Relaxed structures from a DFT study of the aqueous cleavage of the Si-N bond of Si(OSiH3)2(NH2)-NHSiH3 (a cluster model of silicon oxynitride) by HF with H3O⁺; 3 further explicit waters, its parts already together

They can include metastable forms and fragments. Learned potentials proposed many of the starting structures.

The reactants' complex (1 F, 22 H, 2 N, 6 O and 4 Si atoms, charge +1, singlet), relaxed in B3LYP-D4 in a continuum of water:
35
pbc="F F F"
N -0.543 -0.476 1.959
Si 0.316 -1.358 0.617
O 1.862 -1.208 1.031
Si 3.404 -0.672 0.764
O -0.243 -2.856 0.746
Si -0.527 -4.393 0.208
N -0.047 -0.636 -0.856
Si -1.303 -0.963 -2.012
F -2.988 0.415 0.828
O 1.45 1.93 -0.898
O 0.542 2.116 1.647
O -1.904 2.53 0.508
O -0.855 3.022 -1.993
H -0.471 -0.944 2.872
H -0.14 0.483 2.058
H 3.629 -0.516 -0.691
H 4.331 -1.682 1.321
H 3.587 0.624 1.453
H -1.925 -4.743 0.543
H 0.412 -5.311 0.89
H -0.321 -4.445 -1.258
H 0.538 0.188 -1.061
H -2.202 -1.987 -1.433
H -2.064 0.273 -2.318
H -0.74 -1.479 -3.286
H -1.549 -0.343 1.744
H 2.29 2.234 -1.271
H 0.741 2.41 -1.383
H -1.053 2.473 1.012
H -2.534 1.334 0.653
H 1.012 2.709 2.252
H -1.624 2.694 -0.426
H -0.898 3.947 -2.284
H -1.227 2.507 -2.727
H 1.041 2.122 0.791

The products' complex (1 F, 22 H, 2 N, 6 O and 4 Si atoms, charge +1, singlet), relaxed in B3LYP-D4 in a continuum of water:
35
pbc="F F F"
N -1.972 0.248 -2.609
Si -0.805 -0.605 -1.299
O -0.901 -1.993 -2.192
Si -0.328 -3.533 -2.062
O -1.968 -0.31 -0.161
Si -2.448 -0.884 1.304
N 1.396 0.384 1.77
Si 2.017 0.003 3.435
F 0.244 -1.353 -0.134
O -0.445 2.466 1.71
O -0.537 3.095 -0.951
O 0.309 0.569 -1.668
O 2.879 0.685 -0.642
H -1.56 0.258 -3.547
H -2.183 1.221 -2.367
H -0.802 -4.172 -0.81
H -0.853 -4.289 -3.223
H 1.154 -3.555 -2.096
H -1.42 -0.641 2.345
H -2.715 -2.342 1.221
H -3.693 -0.173 1.675
H -0.478 2.779 0.77
H 0.832 -0.321 4.25
H 2.707 1.222 3.897
H 2.933 -1.144 3.288
H -2.869 -0.239 -2.683
H -0.184 3.24 2.23
H 0.903 -0.41 1.322
H 2.139 0.627 1.083
H -0.179 2.246 -1.301
H 1.211 0.513 -1.276
H 0.713 1.192 1.769
H 0.087 3.776 -1.244
H 3.479 -0.046 -0.862
H 3.337 1.487 -0.941

An intermediate (1 F, 22 H, 2 N, 6 O and 4 Si atoms, charge +1, singlet), relaxed in B3LYP-D4 in a continuum of water:
35
pbc="F F F"
N 1.948 0.354 -1.635
Si 0.471 0.03 -0.413
O -0.654 0.181 -1.711
Si -1.056 -0.881 -2.902
O 0.595 -1.668 -0.577
Si 1.65 -2.887 -0.318
N -0.974 -0.105 0.871
Si -1.624 -1.742 1.269
F 1.575 0.083 0.869
O -1.708 2.725 -1.588
O -0.209 0.841 3.566
O 0.387 1.882 -0.217
O 0.732 2.96 2.105
H 2.852 0.374 -1.152
H 1.852 1.255 -2.111
H 0.152 -1.38 -3.608
H -1.836 -2.037 -2.402
H -1.894 -0.13 -3.87
H 2.047 -2.993 1.109
H 2.881 -2.693 -1.131
H 0.998 -4.155 -0.727
H -1.745 0.489 0.542
H -2.721 -1.515 2.239
H -0.549 -2.521 1.909
H -2.151 -2.371 0.048
H 2.025 -0.356 -2.369
H 1.66 3.148 2.317
H -1.661 1.776 -1.833
H -0.677 0.321 1.768
H -0.911 1.008 4.216
H 0.44 0.289 4.031
H 0.567 2.299 0.694
H -0.386 2.35 -0.645
H -2.53 2.818 -1.08
H 0.455 2.252 2.736

An intermediate (1 F, 22 H, 2 N, 6 O and 4 Si atoms, charge +1, singlet), relaxed in B3LYP-D4 in a continuum of water:
35
pbc="F F F"
N 0.511 2.669 1.82
Si -0.309 1.523 0.454
O -1.506 2.655 0.306
Si -2.908 2.803 -0.549
O -0.494 0.377 1.629
Si -1.288 -1.03 1.933
N 1.143 1.588 -0.502
Si 1.214 1.392 -2.238
F -1.049 0.505 -0.765
O 2.471 -0.848 0.343
O 1.366 -2.786 -0.916
O 0.852 -4.696 0.757
O -0.902 -1.995 -1.803
H 0.76 3.601 1.471
H 1.36 2.264 2.227
H -3.839 1.691 -0.238
H -3.528 4.086 -0.143
H -2.644 2.83 -2.008
H -2.695 -0.952 1.471
H -0.615 -2.168 1.265
H -1.263 -1.245 3.399
H 1.875 2.212 -0.161
H 2.513 1.965 -2.671
H 1.172 -0.035 -2.631
H 0.121 2.107 -2.941
H -0.903 -1.93 -2.771
H 2.35 -0.941 1.302
H 2.021 0 0.106
H 1.794 -2.004 -0.4
H 0.46 -2.468 -1.288
H 1.182 -3.535 -0.251
H 0.288 -4.339 1.463
H 1.639 -5.038 1.212
H -1.006 -1.073 -1.481
H -0.141 2.815 2.597

An intermediate (1 F, 22 H, 2 N, 6 O and 4 Si atoms, charge +1, singlet), relaxed in B3LYP-D4 in a continuum of water:
35
pbc="F F F"
N 1.62 -0.615 -1.769
Si 0.486 -0.82 -0.244
O -0.806 -0.219 -1.037
Si -1.762 0.28 -2.278
O 0.762 -2.421 -0.195
Si 0.682 -3.976 0.323
N -0.575 -0.825 1.382
Si -2.231 -1.545 1.274
F 1.547 0.148 0.552
O 1.755 1.98 2.785
O -0.439 3.115 -0.712
O 1.668 2.223 -2.213
O -0.787 2.011 1.796
H 2.572 -0.946 -1.582
H 1.695 0.387 -2.043
H -0.946 0.955 -3.313
H -2.421 -0.91 -2.866
H -2.788 1.203 -1.748
H 0.016 -4.026 1.649
H 2.058 -4.51 0.436
H -0.096 -4.77 -0.655
H -0.692 0.178 1.646
H -2.198 -2.642 0.287
H -3.144 -0.467 0.855
H -2.58 -2.056 2.616
H 1.29 -1.143 -2.584
H 0.077 2.139 2.259
H 2.015 1.367 2.075
H -0.039 -1.24 2.154
H -0.402 4.074 -0.58
H -0.588 2.74 0.189
H 2.476 2.604 -1.839
H 0.936 2.559 -1.638
H 2.303 2.768 2.646
H -1.463 2.398 2.373

An intermediate (1 F, 22 H, 2 N, 6 O and 4 Si atoms, charge +1, singlet), relaxed in B3LYP-D4 in a continuum of water:
35
pbc="F F F"
N 1.576 0.345 -2.046
Si 0.205 -0.093 -0.728
O -1.056 0.237 -1.853
Si -1.65 -0.621 -3.115
O 0.268 -1.757 -1.173
Si 1.209 -3.038 -0.809
N -1.086 -0.488 0.702
Si -2.779 0.097 0.495
F 1.467 -0.336 0.43
O 2.952 1.116 2.183
O -0.9 0.932 3.454
O 0.21 1.61 -0.228
O 0.711 2.43 2.026
H 2.505 0.417 -1.621
H 1.391 1.245 -2.498
H -0.584 -0.955 -4.096
H -2.322 -1.878 -2.702
H -2.656 0.236 -3.794
H 1.097 -3.421 0.624
H 2.642 -2.78 -1.112
H 0.759 -4.189 -1.633
H -0.734 -0.114 1.595
H -3.434 -0.706 -0.552
H -2.749 1.537 0.185
H -3.464 -0.126 1.789
H 1.648 -0.353 -2.792
H 1.632 2.042 2.187
H 2.613 0.511 1.489
H -1.097 -1.506 0.836
H 0.088 1.927 2.638
H -0.496 0.553 4.251
H 0.462 2.093 1.018
H -0.436 2.151 -0.705
H 3.734 1.542 1.798
H -1.729 1.338 3.756
